Relaxed point defects in LaAsOS2 (P21/c)

Each is one defect in a periodic cell, named by the atoms that it adds and removes. Nearby atoms may have rearranged, and its site needn't be the most stable one. Unless it was free, the lattice is the bulk crystal's, which may come from another functional.

One O vacancy (As16La16O15S32, charge +2), loosely relaxed in r2SCAN+rVV10:
79
Lattice="0 11.5189 0 0.2381 5.7595 -11.3434 -13.3565 0 0.1462" pbc="T T T"
O -13.1 10.077 -10.948
S -4.744 9.01 -10.314
S -4.781 14.76 -10.328
La -1.225 8.533 -10.064
S -2.412 5.706 -9.979
La -1.014 14.394 -9.969
As -8.35 8.414 -9.891
S -2.342 11.472 -9.919
As -8.318 14.155 -9.916
As -4.629 5.472 -9.821
La -11.914 5.796 -9.756
As -4.559 11.249 -9.814
La -11.723 11.651 -9.843
S -10.562 8.667 -9.69
S -10.52 14.462 -9.738
S -8.17 6.182 -9.363
S -8.205 11.905 -9.408
O 0.16 7.4 -8.503
O 0.171 12.802 -8.51
O -13.151 15.835 -8.358
S -4.892 5.362 -7.519
S -4.852 11.136 -7.512
S -2.435 8.67 -7.187
La -1.072 5.768 -7.107
As -8.385 6.008 -7.06
As -8.429 11.745 -7.092
S -2.471 14.456 -7.142
As -4.646 8.904 -6.983
La -1.264 11.629 -7.031
As -4.686 14.662 -6.954
S -10.59 5.702 -6.88
S -10.64 11.455 -6.927
La -11.962 14.366 -6.896
La -11.776 8.506 -6.799
S -8.273 8.251 -6.557
S -8.3 13.972 -6.573
O -13.206 10.086 -5.775
O 0.038 12.965 -5.672
O -13.209 4.325 -5.506
O -13.19 7.187 -5.516
S -4.913 3.289 -4.652
S -4.874 9.008 -4.675
As -8.475 2.626 -4.252
La -1.176 2.923 -4.252
S -2.514 5.777 -4.297
La -1.152 8.635 -4.326
S -2.548 11.532 -4.302
As -8.427 8.393 -4.236
As -4.719 5.522 -4.138
As -4.757 11.236 -4.139
La -12.034 11.542 -4.11
S -10.674 2.854 -4.036
La -11.996 5.741 -4.026
S -10.63 8.649 -4.021
S -8.24 6.165 -3.701
S -8.254 11.927 -3.674
O 0.033 1.444 -2.835
O 0.035 7.204 -2.836
O -13.279 10.07 -2.775
O -13.272 4.316 -2.599
S -4.968 5.364 -1.822
S -4.977 11.086 -1.84
S -2.609 2.864 -1.503
S -2.572 8.606 -1.472
La -1.241 11.473 -1.493
La -1.206 5.761 -1.414
As -8.467 6.034 -1.395
As -8.531 11.806 -1.368
As -4.812 3.132 -1.292
La -12.057 8.658 -1.276
As -4.774 8.852 -1.296
La -12.087 2.848 -1.191
S -10.68 5.763 -1.233
S -10.735 11.538 -1.229
S -8.383 2.528 -0.855
S -8.325 8.266 -0.882
O -0.09 1.422 -0.001
O -13.306 7.2 0.143
O -13.334 10.086 0.13

One S vacancy (As16La16O16S31, charge +2), relaxed in r2SCAN+rVV10:
79
Lattice="0 11.5189 0 0.2381 5.7595 -11.3434 -13.3565 0 0.1462" pbc="T T T"
O 0.194 7.19 -11.339
O 0.208 12.973 -11.334
O -13.101 10.082 -11.183
S -4.864 14.868 -10.353
S -4.807 9.086 -10.329
La -1.049 8.664 -9.953
S -2.411 11.549 -9.975
La -1.054 14.423 -9.955
As -4.676 5.584 -9.946
S -2.489 5.792 -9.909
As -8.287 8.335 -9.91
As -8.316 14.108 -9.901
La -11.921 5.769 -9.813
As -4.61 11.319 -9.821
S -10.469 8.604 -9.716
La -11.914 11.544 -9.747
S -10.507 14.417 -9.688
S -8.236 6.018 -9.37
S -8.133 11.875 -9.361
O 0.113 12.973 -8.494
O -13.108 7.202 -8.35
O -13.174 10.089 -8.352
O -13.092 4.33 -8.345
S -5.1 5.538 -7.536
S -4.828 11.186 -7.507
As -7.649 5.821 -7.227
La -1.015 5.769 -7.095
S -2.469 8.636 -7.131
La -1.151 11.509 -7.117
As -8.39 11.748 -7.061
S -2.606 14.559 -7.13
As -4.659 8.955 -6.975
La -11.973 8.707 -6.914
S -10.588 11.492 -6.898
La -11.981 14.314 -6.905
As -4.79 14.698 -6.915
S -8.192 7.895 -6.595
S -8.254 13.979 -6.535
O 0.063 12.959 -5.678
O -13.136 4.337 -5.523
O -13.146 7.196 -5.518
O -13.216 10.094 -5.523
S -4.947 9.095 -4.678
S -5.047 3.355 -4.643
La -1.158 2.907 -4.276
S -2.534 5.765 -4.315
La -1.144 8.655 -4.277
S -2.538 11.542 -4.312
As -8.453 2.58 -4.209
As -8.349 8.204 -4.207
As -4.739 11.323 -4.158
S -10.645 2.894 -4.067
As -4.733 5.58 -4.114
S -10.52 8.6 -4.118
La -12.014 11.542 -4.064
La -12.013 5.77 -3.992
S -8.314 5.989 -3.666
S -8.298 11.859 -3.711
O 0.033 1.448 -2.836
O 0.051 7.206 -2.825
O -13.284 4.326 -2.676
O -13.257 10.072 -2.688
S -5 11.16 -1.853
S -4.981 5.416 -1.822
S -2.603 2.897 -1.465
S -2.613 8.662 -1.467
La -1.245 11.513 -1.47
La -1.243 5.755 -1.432
As -8.49 11.72 -1.405
As -4.795 3.169 -1.296
As -8.515 5.943 -1.327
As -4.807 8.923 -1.324
La -12.083 2.867 -1.233
S -10.714 5.732 -1.173
La -12.07 8.629 -1.225
S -10.693 11.509 -1.214
S -8.275 2.435 -0.861
S -8.341 8.192 -0.874
O -0.007 10.094 -0.001

One S vacancy (As16La16O16S31, charge -2), loosely relaxed in r2SCAN+rVV10:
79
Lattice="0 11.5189 0 0.2381 5.7595 -11.3434 -13.3565 0 0.1462" pbc="T T T"
O 0.228 15.842 -11.34
O -13.044 10.102 -11.196
O -13.108 12.957 -11.185
S -4.849 9.05 -10.392
S -4.797 14.782 -10.361
As -8.347 8.253 -10.104
S -2.443 5.773 -9.984
S -2.424 11.502 -9.961
La -0.989 8.677 -9.945
La -1.02 14.388 -9.95
As -4.625 5.485 -9.819
S -10.529 8.571 -9.782
As -4.631 11.265 -9.826
La -11.797 11.541 -9.756
La -11.939 5.774 -9.743
As -8.355 14.215 -9.683
S -10.594 14.464 -9.645
S -8.22 12.007 -9.421
O 0.145 7.216 -8.494
O 0.178 12.945 -8.508
O 0.149 15.823 -8.492
O -13.076 10.063 -8.361
S -4.908 5.315 -7.528
S -4.964 11.079 -7.543
La -1.068 5.753 -7.097
S -2.482 8.654 -7.126
La -0.997 11.472 -7.109
S -2.471 14.375 -7.13
S -10.644 5.726 -6.989
As -4.695 8.857 -6.986
As -4.668 14.602 -6.987
As -8.424 6.197 -6.856
La -11.813 8.592 -6.903
S -10.63 11.499 -6.923
La -11.916 14.382 -6.9
S -8.429 8.369 -6.818
As -8.414 11.731 -6.84
S -8.288 14.01 -6.563
O -13.214 4.305 -5.514
O -13.206 7.185 -5.515
O -13.113 10.052 -5.506
O -13.216 12.921 -5.508
S -4.955 3.285 -4.698
S -4.996 9.066 -4.701
S -8.382 5.739 -4.55
La -1.093 2.864 -4.277
S -2.52 5.742 -4.298
La -1.056 8.648 -4.278
S -2.525 11.493 -4.31
As -8.433 2.325 -4.236
As -4.721 5.509 -4.182
As -4.733 11.269 -4.152
S -8.498 11.624 -4.209
S -10.636 2.831 -4.05
La -11.94 5.75 -4.085
La -11.876 11.518 -4.066
S -10.552 8.491 -3.916
As -8.406 7.833 -3.723
O 0.059 7.201 -2.821
O -13.234 4.313 -2.684
O -13.184 10.085 -2.671
O -13.253 12.948 -2.682
S -5.061 5.335 -1.898
S -5.055 11.097 -1.862
S -2.598 2.898 -1.477
As -8.456 6.561 -1.473
S -2.604 8.637 -1.491
La -1.172 11.51 -1.469
La -1.154 5.751 -1.447
As -4.801 3.114 -1.342
S -10.601 5.882 -1.269
As -4.802 8.87 -1.329
La -12.008 2.876 -1.238
La -12.006 8.631 -1.203
S -8.436 2.88 -1.017
S -10.625 11.638 -1.047
S -8.488 8.665 -0.658
As -8.502 0.657 -0.577
O -0.057 1.457 -0.009

One S vacancy (As16La16O16S31, charge +1, atomic moments summing to 0.5 μB), loosely relaxed in r2SCAN+rVV10:
79
Lattice="0 11.5189 0 0.2381 5.7595 -11.3434 -13.3565 0 0.1462" pbc="T T T"
O 0.215 7.193 -11.333
O 0.218 12.964 -11.323
O -13.103 10.084 -11.181
O -13.096 15.863 -11.183
S -4.779 14.752 -10.382
S -4.794 9.049 -10.345
S -2.399 11.529 -9.978
As -4.608 5.455 -9.869
S -2.41 5.748 -9.946
As -8.32 8.366 -9.924
La -1.033 8.652 -9.947
As -8.299 14.141 -9.931
La -1.024 14.42 -9.945
La -11.888 5.784 -9.792
As -4.596 11.276 -9.829
S -10.502 8.677 -9.743
La -11.899 11.54 -9.735
S -10.49 14.428 -9.695
S -8.124 11.919 -9.357
S -8.361 6.106 -9.297
O 0.155 12.972 -8.485
O -13.051 4.331 -8.336
O -13.105 7.2 -8.342
O -13.169 10.087 -8.349
S -4.937 5.234 -7.584
S -4.832 11.116 -7.519
La -1.016 5.752 -7.104
As -7.762 6.154 -7.131
S -2.467 8.613 -7.126
La -1.131 11.515 -7.112
S -2.435 14.422 -7.135
As -4.667 8.881 -6.993
As -8.367 11.803 -7.048
La -11.974 8.703 -6.892
S -10.567 11.517 -6.878
La -11.946 14.328 -6.894
As -4.636 14.542 -6.95
S -8.826 8.1 -6.557
S -8.248 14.052 -6.56
O 0.096 12.963 -5.667
O -13.121 4.339 -5.514
O -13.165 7.191 -5.515
O -13.226 10.104 -5.514
S -4.905 3.256 -4.66
S -4.985 9.05 -4.706
La -1.147 2.908 -4.278
S -2.519 5.761 -4.32
As -8.531 8.333 -4.258
La -1.141 8.653 -4.271
S -2.542 11.508 -4.309
As -8.437 2.623 -4.234
As -4.719 5.502 -4.18
As -4.743 11.278 -4.156
S -10.628 2.922 -4.053
La -12.002 5.789 -3.994
S -10.684 8.708 -3.956
La -12.018 11.551 -4.048
S -8.435 6.091 -3.729
S -8.279 11.908 -3.714
O 0.031 1.458 -2.826
O 0.042 7.204 -2.816
O -13.27 4.333 -2.678
O -13.276 10.083 -2.673
S -5.002 5.358 -1.879
S -5.004 11.097 -1.857
S -2.586 2.887 -1.466
S -2.573 8.642 -1.479
La -1.238 11.512 -1.453
La -1.233 5.755 -1.429
As -8.533 5.983 -1.394
As -8.486 11.768 -1.398
As -4.782 3.128 -1.305
As -4.773 8.859 -1.346
La -12.075 2.878 -1.229
S -10.723 5.752 -1.16
La -12.071 8.636 -1.208
S -10.687 11.53 -1.208
S -8.311 2.484 -0.887
S -8.326 8.22 -0.904

One La vacancy (As16La15O16S32, charge -3), loosely relaxed in r2SCAN+rVV10:
79
Lattice="0 11.5189 0 0.2381 5.7595 -11.3434 -13.3565 0 0.1462" pbc="T T T"
O -13.065 10.103 -11.191
O -13.109 12.915 -11.192
S -4.862 9.061 -10.363
S -4.836 14.77 -10.353
S -2.45 5.743 -9.982
La -1.015 8.606 -9.962
S -2.426 11.512 -9.98
La -0.999 14.442 -9.961
As -8.359 8.456 -9.909
As -8.358 14.149 -9.877
As -4.627 5.487 -9.832
As -4.615 11.286 -9.84
S -10.518 8.653 -9.714
La -11.862 11.522 -9.746
S -10.509 14.392 -9.731
S -7.989 6.259 -9.297
S -8.055 11.904 -9.333
O -0.036 7.344 -8.375
O -13.123 10.098 -8.371
O -13.167 12.921 -8.373
O 0.042 15.684 -8.384
S -4.915 5.317 -7.526
S -4.903 11.137 -7.536
La -1.04 5.727 -7.175
S -2.527 8.638 -7.124
La -1.051 11.495 -7.149
S -2.516 14.37 -7.109
As -8.413 6.021 -7.033
La -11.967 8.552 -6.981
As -4.696 8.905 -6.97
As -8.357 11.762 -7.039
La -11.951 14.434 -6.978
As -4.692 14.612 -6.959
S -10.576 5.776 -6.898
S -10.544 11.51 -6.896
S -8.174 14.006 -6.559
S -8.156 8.255 -6.479
O 0.12 12.95 -5.702
O -13.197 10.066 -5.552
O -13.17 4.317 -5.476
O -13.223 7.172 -5.474
S -4.992 3.308 -4.658
S -5.004 9.087 -4.669
La -1.096 2.88 -4.284
S -2.531 5.737 -4.305
La -1.103 8.638 -4.288
S -2.524 11.498 -4.303
As -8.434 2.652 -4.248
As -4.722 5.538 -4.168
As -8.451 8.406 -4.194
S -10.619 2.865 -4.063
La -11.99 5.761 -4.058
As -4.717 11.305 -4.148
La -11.992 11.522 -4.099
S -10.635 8.634 -4.048
S -8.217 6.17 -3.66
S -8.182 11.951 -3.715
O 0.056 7.199 -2.815
O -13.249 4.297 -2.664
O -13.233 10.068 -2.742
O -13.271 12.947 -2.743
S -5.051 5.389 -1.87
S -5.025 11.113 -1.854
S -2.654 2.902 -1.494
S -2.648 8.604 -1.507
La -1.166 5.738 -1.428
As -8.486 5.992 -1.358
La -1.157 11.494 -1.403
As -8.553 11.761 -1.386
As -4.828 3.152 -1.331
As -4.819 8.87 -1.325
La -12.07 2.798 -1.17
S -10.674 5.753 -1.218
La -12.077 8.676 -1.182
S -10.703 11.508 -1.227
S -8.332 2.485 -0.886
S -8.275 8.218 -0.846
O -0.185 1.57 -0.142
O -0.125 9.943 -0.13

One La vacancy (As16La15O16S32, charge -2, atomic moments summing to 0.7 μB), relaxed in r2SCAN+rVV10:
79
Lattice="0 11.5189 0 0.2381 5.7595 -11.3434 -13.3565 0 0.1462" pbc="T T T"
O -13.059 10.106 -11.188
O -13.106 12.918 -11.188
S -4.869 9.069 -10.369
S -4.828 14.771 -10.355
S -2.444 5.739 -9.973
La -1.011 8.604 -9.96
S -2.418 11.5 -9.979
La -1.011 14.439 -9.957
As -8.344 8.464 -9.922
As -8.366 14.152 -9.886
As -4.62 5.474 -9.809
As -4.608 11.286 -9.827
S -10.515 8.605 -9.712
La -11.867 11.527 -9.746
S -10.516 14.398 -9.729
S -7.994 6.257 -9.322
S -8.062 11.914 -9.347
O -0.006 7.34 -8.378
O -13.115 10.097 -8.365
O -13.17 12.916 -8.372
O 0.05 15.683 -8.386
S -4.907 5.314 -7.506
S -4.893 11.131 -7.525
La -1.038 5.728 -7.174
As -8.42 6.07 -7.089
S -2.515 8.637 -7.125
La -1.062 11.493 -7.139
S -2.516 14.371 -7.114
La -11.97 8.568 -6.958
As -4.688 8.895 -6.977
As -8.352 11.774 -7.05
La -11.959 14.419 -6.967
As -4.697 14.601 -6.961
S -10.575 5.768 -6.945
S -10.538 11.491 -6.904
S -8.205 14.016 -6.559
S -8.162 8.267 -6.493
O 0.117 12.946 -5.697
O -13.167 4.318 -5.476
O -13.213 7.173 -5.472
O -13.202 10.068 -5.545
S -4.979 3.302 -4.659
S -4.999 9.087 -4.678
La -1.105 2.881 -4.285
S -2.527 5.739 -4.308
La -1.11 8.637 -4.282
S -2.524 11.497 -4.3
As -8.433 2.655 -4.243
As -4.716 5.528 -4.156
As -8.455 8.415 -4.189
S -10.62 2.874 -4.063
As -4.716 11.297 -4.131
La -11.995 11.524 -4.095
La -11.996 5.762 -4.05
S -10.635 8.636 -4.04
S -8.241 6.168 -3.69
S -8.201 11.95 -3.719
O 0.057 7.199 -2.812
O -13.254 4.3 -2.666
O -13.235 10.072 -2.738
O -13.272 12.949 -2.741
S -5.036 5.388 -1.857
S -5.013 11.114 -1.838
S -2.649 2.9 -1.486
S -2.643 8.605 -1.503
La -1.175 5.738 -1.429
As -8.484 6.001 -1.385
La -1.166 11.498 -1.404
As -8.56 11.765 -1.392
As -4.828 3.147 -1.335
As -4.817 8.866 -1.33
La -12.078 2.803 -1.184
S -10.668 5.745 -1.203
La -12.083 8.681 -1.183
S -10.708 11.514 -1.2
S -8.338 2.489 -0.884
S -8.279 8.218 -0.849
O -0.17 1.565 -0.134
O -0.129 9.947 -0.123

One As vacancy (As15La16O16S32, charge -3), loosely relaxed in r2SCAN+rVV10:
79
Lattice="0 11.5189 0 0.2381 5.7595 -11.3434 -13.3565 0 0.1462" pbc="T T T"
O -13.087 7.206 -11.162
O -13.032 10.087 -11.183
O -13.097 12.943 -11.18
O -13.061 15.836 -11.157
S -4.87 9.068 -10.364
S -4.866 14.828 -10.369
S -2.435 11.509 -9.953
S -2.427 5.753 -9.939
S -8.318 5.988 -9.863
As -8.325 8.301 -9.857
La -0.953 8.666 -9.926
As -8.323 13.863 -9.918
La -0.966 14.395 -9.929
As -4.625 5.526 -9.815
As -4.641 11.289 -9.814
S -10.51 8.641 -9.689
La -11.774 11.543 -9.722
S -10.508 14.394 -9.74
La -11.794 5.765 -9.635
S -8.383 11.697 -9.567
O 0.161 7.223 -8.496
O -13.166 15.813 -8.352
O -13.087 10.074 -8.347
O -13.128 12.964 -8.347
S -5.013 5.323 -7.544
S -4.993 11.097 -7.534
La -1.006 5.754 -7.096
S -2.51 8.666 -7.128
La -0.986 11.509 -7.108
S -2.491 14.415 -7.137
As -4.709 8.876 -6.96
As -4.691 14.624 -6.99
S -10.626 5.763 -6.861
La -11.819 8.56 -6.861
La -11.826 14.471 -6.883
S -10.651 11.502 -6.844
As -8.434 11.574 -6.654
S -8.353 14.068 -6.652
S -8.381 8.764 -6.461
O 0.082 7.216 -5.634
O -13.236 4.303 -5.489
O -13.199 10.082 -5.496
O -13.218 12.964 -5.502
S -4.955 3.297 -4.693
S -4.965 9.066 -4.662
As -8.412 2.519 -4.399
La -1.091 2.885 -4.267
S -2.534 5.756 -4.287
As -8.487 8.557 -4.269
La -1.099 8.663 -4.26
S -2.525 11.519 -4.28
As -4.729 5.521 -4.161
As -4.724 11.293 -4.154
S -8.373 11.745 -4.232
La -11.898 5.774 -4.142
La -11.944 11.535 -4.07
S -10.612 2.866 -4.022
S -10.712 8.69 -3.979
S -8.374 6.212 -3.814
O -13.268 1.444 -2.654
O -13.224 4.305 -2.678
O -13.287 7.211 -2.675
O -13.242 10.091 -2.648
S -5.047 5.338 -1.871
S -5.042 11.11 -1.863
La -1.114 5.745 -1.45
As -8.491 6.07 -1.52
S -2.59 2.896 -1.443
S -2.593 8.653 -1.447
La -1.126 11.511 -1.396
As -4.787 3.12 -1.309
S -10.702 5.752 -1.276
As -4.79 8.884 -1.313
La -12.001 2.87 -1.221
La -12.01 8.619 -1.213
S -10.695 11.515 -1.177
S -8.421 8.297 -0.971
S -8.423 2.57 -0.833
As -8.517 11.771 -0.836

One As vacancy (As15La16O16S32, charge -2, atomic moments summing to 0.6 μB), loosely relaxed in r2SCAN+rVV10:
79
Lattice="0 11.5189 0 0.2381 5.7595 -11.3434 -13.3565 0 0.1462" pbc="T T T"
O -13.098 7.207 -11.167
O -13.058 10.09 -11.18
O -13.117 12.956 -11.173
O -13.067 15.848 -11.156
S -4.84 9.081 -10.366
S -4.855 14.837 -10.375
S -2.404 11.524 -9.958
S -2.415 5.757 -9.937
S -8.277 6.029 -9.908
As -8.305 8.312 -9.937
La -0.975 8.662 -9.929
As -8.317 14.089 -9.887
La -0.979 14.419 -9.925
As -4.617 5.53 -9.805
As -4.604 11.304 -9.82
La -11.811 5.789 -9.68
S -10.495 8.66 -9.711
La -11.833 11.54 -9.72
S -10.525 14.403 -9.724
S -8.21 11.885 -9.383
O 0.174 7.218 -8.489
O -13.116 4.321 -8.332
O -13.107 10.08 -8.341
O -13.146 12.98 -8.334
S -5.005 5.336 -7.533
S -4.917 11.134 -7.53
La -1.036 5.758 -7.096
S -2.496 8.659 -7.127
La -1.015 11.512 -7.095
S -2.483 14.427 -7.131
As -4.691 8.905 -6.99
As -4.689 14.635 -6.992
La -11.855 8.582 -6.866
S -10.6 11.492 -6.884
As -8.399 11.809 -6.928
La -11.859 14.431 -6.875
S -10.536 5.838 -6.826
S -8.366 14.082 -6.687
S -8.623 7.839 -6.575
O 0.08 7.211 -5.639
O -13.205 4.325 -5.502
O -13.178 10.095 -5.498
O -13.207 12.969 -5.506
S -4.963 3.304 -4.697
S -4.992 9.092 -4.701
As -8.502 8.319 -4.437
As -8.438 2.508 -4.313
La -1.096 2.891 -4.267
S -2.538 5.763 -4.289
La -1.102 8.673 -4.262
S -2.53 11.52 -4.281
As -4.733 5.521 -4.145
La -11.943 5.785 -4.089
As -4.737 11.308 -4.147
La -11.913 11.543 -4.062
S -10.641 2.909 -4.033
S -10.678 8.65 -3.982
S -8.39 11.84 -4.04
S -8.337 6.109 -3.666
O 0.057 7.212 -2.811
O -13.272 1.445 -2.665
O -13.245 4.317 -2.672
O -13.229 10.092 -2.657
S -5.032 5.349 -1.853
S -5.045 11.12 -1.857
S -2.587 2.892 -1.452
S -2.589 8.662 -1.452
La -1.16 5.75 -1.438
As -8.497 6.037 -1.387
La -1.143 11.514 -1.414
As -4.785 3.121 -1.316
As -4.788 8.892 -1.324
La -12.014 2.872 -1.222
S -10.709 5.761 -1.198
La -12.026 8.628 -1.209
S -10.713 11.509 -1.17
S -8.43 2.552 -0.925
S -8.389 8.278 -0.905
As -8.515 11.758 -0.938

One interstitial O atom (As16La16O17S32, charge -2), relaxed in r2SCAN+rVV10:
81
Lattice="0 11.5189 0 0.2381 5.7595 -11.3434 -13.3565 0 0.1462" pbc="T T T"
S -4.82 8.996 -10.331
S -4.819 14.798 -10.309
S -8.19 6.218 -10.065
S -2.446 5.756 -9.984
La -1.033 8.649 -9.976
S -2.465 11.502 -9.962
La -1.057 14.4 -9.966
As -4.643 5.514 -9.815
La -11.907 5.766 -9.79
As -8.385 8.449 -9.786
S -10.614 8.666 -9.789
As -4.667 11.233 -9.815
La -11.893 11.53 -9.757
S -10.63 14.418 -9.658
As -8.393 14.291 -9.602
S -8.143 12.066 -9.22
O 0.122 7.21 -8.527
O 0.116 12.956 -8.513
O 0.139 15.829 -8.525
O -13.171 10.076 -8.367
S -4.924 5.364 -7.504
S -4.948 11.071 -7.519
S -8.253 8.36 -7.412
La -1.1 5.742 -7.146
As -8.471 6.093 -7.084
S -2.479 8.649 -7.137
La -1.073 11.497 -7.114
S -2.538 14.387 -7.133
S -10.69 5.786 -7.036
As -4.675 8.862 -6.952
La -11.928 8.617 -6.944
S -10.632 11.503 -6.9
La -11.943 14.384 -6.921
As -4.725 14.658 -6.926
As -8.421 11.918 -6.807
S -8.404 14.146 -6.56
O 0.104 4.315 -5.688
O 0.101 7.196 -5.684
O 0.092 12.939 -5.672
O -13.173 10.066 -5.521
O -8.386 6.266 -5.298
S -4.946 9.04 -4.653
S -4.976 3.302 -4.618
S -2.517 5.75 -4.353
As -8.309 7.847 -4.404
La -1.133 2.866 -4.287
La -1.11 8.653 -4.291
S -2.562 11.509 -4.303
As -8.498 2.571 -4.069
S -10.725 2.945 -4.082
As -4.698 5.522 -4.082
La -12.017 5.755 -4.102
As -4.769 11.271 -4.147
La -11.924 11.535 -4.091
S -10.457 8.403 -4.042
S -8.486 11.863 -4.015
O 0.055 12.943 -2.857
S -7.539 6.37 -2.821
O 0.051 7.191 -2.836
O -13.28 4.314 -2.69
O -13.217 10.052 -2.71
S -5.074 11.11 -1.851
S -4.662 5.366 -1.741
S -2.585 2.762 -1.47
La -1.213 5.726 -1.459
S -2.641 8.647 -1.492
La -1.177 11.488 -1.479
S -8.595 2.651 -1.324
La -12.014 2.859 -1.266
As -4.759 3.13 -1.301
As -4.839 8.887 -1.283
S -10.646 5.801 -1.206
La -12.034 8.606 -1.234
S -10.762 11.491 -1.227
As -8.549 11.959 -1.158
As -8.467 6.202 -0.823
S -8.429 8.453 -0.568
O -0.042 1.435 -0.023
O -0.043 7.187 -0.01
O -0.012 10.054 -0.018
O -13.345 4.323 0.132

One interstitial O atom (As16La16O17S32, charge -1, atomic moments summing to 0.7 μB), loosely relaxed in r2SCAN+rVV10:
81
Lattice="0 11.5189 0 0.2381 5.7595 -11.3434 -13.3565 0 0.1462" pbc="T T T"
S -4.796 8.996 -10.328
S -4.785 14.788 -10.298
S -8.103 6.28 -10.133
S -2.439 5.761 -9.98
La -1.052 8.652 -9.975
S -2.46 11.508 -9.964
La -1.08 14.408 -9.975
As -4.631 5.506 -9.802
La -11.93 5.774 -9.784
S -10.596 8.669 -9.804
As -4.657 11.229 -9.801
La -11.918 11.537 -9.76
As -8.373 8.503 -9.739
As -8.393 14.34 -9.593
S -10.618 14.427 -9.65
S -8.081 12.106 -9.213
O 0.12 7.214 -8.523
O 0.179 10.081 -8.512
O 0.102 12.963 -8.517
O 0.132 15.837 -8.524
S -4.915 5.359 -7.489
S -4.923 11.079 -7.498
S -8.251 8.387 -7.42
La -1.118 5.752 -7.139
As -8.457 6.101 -7.12
S -2.479 8.646 -7.14
La -1.101 11.499 -7.117
S -2.527 14.393 -7.129
S -10.664 5.794 -7.026
As -4.675 8.858 -6.959
La -11.946 8.625 -6.948
S -10.611 11.537 -6.919
As -8.396 11.885 -6.879
La -11.983 14.389 -6.934
As -4.712 14.653 -6.913
S -8.261 14.105 -6.459
O 0.106 4.319 -5.685
O 0.098 7.203 -5.683
O 0.078 12.944 -5.675
O -13.182 10.071 -5.525
O -8.286 6.258 -5.343
S -4.923 9.024 -4.652
S -4.942 3.304 -4.595
As -8.281 7.824 -4.397
La -1.162 2.876 -4.292
S -2.517 5.762 -4.346
La -1.134 8.656 -4.291
S -2.572 11.515 -4.301
S -10.725 2.938 -4.096
As -4.695 5.524 -4.063
La -12.04 5.768 -4.101
S -10.432 8.373 -4.062
As -4.769 11.249 -4.131
La -11.966 11.535 -4.099
As -8.586 2.35 -4.048
S -8.633 11.688 -3.996
O 0.037 12.949 -2.86
S -7.583 6.314 -2.819
O 0.046 7.2 -2.836
O -13.287 4.318 -2.694
O -13.226 10.06 -2.711
S -5.082 11.098 -1.834
S -4.657 5.379 -1.721
S -2.58 2.769 -1.47
La -1.235 5.737 -1.461
S -2.64 8.65 -1.495
La -1.201 11.491 -1.476
S -8.567 2.657 -1.449
La -12.062 2.867 -1.267
As -4.751 3.136 -1.3
As -4.838 8.872 -1.276
S -10.648 5.817 -1.186
La -12.055 8.614 -1.234
S -10.757 11.52 -1.218
As -8.556 11.96 -1.174
As -8.481 6.236 -0.807
S -8.398 8.49 -0.55
O -0.05 1.441 -0.023
O -0.001 4.328 -0.016
O -0.051 7.196 -0.013
O -0.012 10.062 -0.02

One interstitial S atom (As16La16O16S33, charge -2), loosely relaxed in r2SCAN+rVV10:
81
Lattice="0 11.5189 0 0.2381 5.7595 -11.3434 -13.3565 0 0.1462" pbc="T T T"
O -13.054 12.971 -11.184
O -13.058 15.855 -11.189
S -4.764 8.92 -10.416
S -4.648 14.654 -10.126
S -2.392 5.756 -9.992
La -0.915 8.669 -9.976
S -2.368 11.466 -9.989
S -8.178 6.163 -9.91
As -4.577 11.145 -9.872
La -0.973 14.416 -9.944
As -4.583 5.421 -9.806
La -11.788 5.788 -9.756
S -10.489 8.696 -9.692
La -11.78 11.557 -9.741
S -10.505 14.429 -9.661
As -8.273 8.401 -9.646
As -8.277 14.252 -9.608
S -8.069 12.012 -9.302
O -13.104 4.326 -8.362
O -13.114 7.215 -8.36
O -13.06 10.09 -8.353
O -13.14 12.971 -8.356
S -4.823 11.01 -7.591
S -4.835 5.381 -7.496
S -2.35 8.606 -7.236
La -0.999 5.758 -7.122
S -8.169 8.248 -7.131
La -0.99 11.512 -7.111
S -2.441 14.411 -7.079
As -4.545 8.77 -7.033
S -10.563 5.77 -6.932
As -8.332 6.02 -6.894
La -11.82 8.63 -6.917
S -10.52 11.524 -6.904
As -8.311 11.865 -6.935
La -11.852 14.403 -6.91
As -4.643 14.685 -6.885
S -8.251 14.1 -6.577
O -13.147 4.34 -5.527
O -13.16 7.224 -5.519
O -13.095 10.092 -5.504
O -13.155 12.955 -5.522
S -4.33 8.785 -4.693
S -4.964 3.485 -4.62
S -8.187 5.82 -4.575
S -4.528 12.114 -4.58
La -1.029 2.901 -4.271
S -2.453 5.77 -4.288
La -1.069 8.663 -4.294
S -2.537 11.629 -4.342
As -8.414 2.539 -4.144
S -10.628 2.949 -4.078
As -4.68 5.666 -4.093
La -11.91 5.79 -4.084
La -11.848 11.568 -4.07
As -5.833 10.362 -3.96
S -10.412 8.511 -3.939
S -8.479 11.867 -3.92
As -8.305 7.847 -3.613
O -13.202 1.457 -2.688
O -13.157 4.341 -2.671
O -13.25 7.233 -2.682
O -13.216 10.111 -2.706
S -4.991 5.3 -1.81
S -5.148 10.694 -1.774
S -2.534 2.857 -1.495
La -1.11 11.544 -1.451
As -4.75 3.048 -1.381
La -1.107 5.753 -1.441
As -8.384 6.495 -1.42
S -2.562 8.588 -1.424
S -10.534 5.932 -1.251
La -11.893 2.88 -1.244
La -12 8.658 -1.229
S -10.676 11.535 -1.18
S -8.54 2.728 -1.083
As -4.764 8.582 -1.072
As -8.471 12.032 -1.033
S -8.265 8.589 -0.553
O -13.287 1.462 0.14
O -13.204 4.343 0.14
